Relaxed crystal structures

Al32N (P-43m), no spin, relaxed in r2SCAN:
{"group": "P-43m", "cell": {"a": 8.048}, "sites": [["N", "1a", 0, 0, 0], ["Al", "4e", 0.1331, 0.1331, 0.1331], ["Al", "4e", 0.624, 0.624, 0.624], ["Al", "12i", 0.3761, 0.3761, 0.1247], ["Al", "12i", 0.1265, 0.1265, 0.6223]]}

Co3Ga6Al18F (P-6), no spin, relaxed in r2SCAN:
{"group": "P-6", "cell": {"a": 6.706, "c": 11.25}, "sites": [["F", "1c", "1/3", "2/3", 0], ["Co", "1a", 0, 0, 0], ["Co", "2g", 0, 0, 0.3344], ["Ga", "2h", "1/3", "2/3", 0.2352], ["Ga", "1d", "1/3", "2/3", 0.5], ["Ga", "2i", "2/3", "1/3", 0.1487], ["Ga", "1f", "2/3", "1/3", 0.5], ["Al", "3j", 0.3558, -0.0011, 0], ["Al", "6l", 0.3743, 0.0353, 0.3368], ["Al", "6l", 0.758, -0.0069, 0.1725], ["Al", "3k", 0.7575, -0.0133, 0.5]]}

Co3Ga6Al18F (P1), no spin, relaxed in r2SCAN:
{"group": "P1", "cell": {"a": 6.916, "b": 6.83, "c": 10.822, "alpha": 90.7, "beta": 90.93, "gamma": 120.6}, "sites": [["F", "1a", 0.4588, 0.4837, -0.0349], ["Co", "1a", 0.0096, -0.017, 0], ["Co", "1a", -0.0151, -0.0094, 0.3402], ["Co", "1a", 0.0168, 0.0087, 0.6523], ["Ga", "1a", 0.3136, 0.6482, 0.1785], ["Ga", "1a", 0.3668, 0.7059, 0.7975], ["Ga", "1a", 0.3333, 0.6736, 0.5063], ["Ga", "1a", 0.651, 0.2986, 0.1769], ["Ga", "1a", 0.7028, 0.3269, 0.801], ["Ga", "1a", 0.667, 0.3372, 0.4916], ["Al", "1a", 0.3335, 0.938, 0.0096], ["Al", "1a", -0.0305, 0.3259, 0.0096], ["Al", "1a", 0.7491, 0.5934, -0.0116], ["Al", "1a", 0.3525, -0.012, 0.3424], ["Al", "1a", 0.9724, 0.339, 0.3274], ["Al", "1a", 0.6168, 0.6351, 0.3349], ["Al", "1a", 0.3763, 0.0358, 0.6513], ["Al", "1a", 1.0383, 0.3667, 0.6746], ["Al", "1a", 0.6522, 0.643, 0.6603], ["Al", "1a", 0.7466, 0.9619, 0.1559], ["Al", "1a", -0.0084, 0.7405, 0.1897], ["Al", "1a", 0.2296, 0.2196, 0.1767], ["Al", "1a", 0.7925, 0.9972, 0.8275], ["Al", "1a", 0.0315, 0.773, 0.8078], ["Al", "1a", 0.268, 0.2461, 0.8439], ["Al", "1a", 0.756, 1.0062, 0.5029], ["Al", "1a", -0.0036, 0.7493, 0.495], ["Al", "1a", 0.2489, 0.2592, 0.489]]}
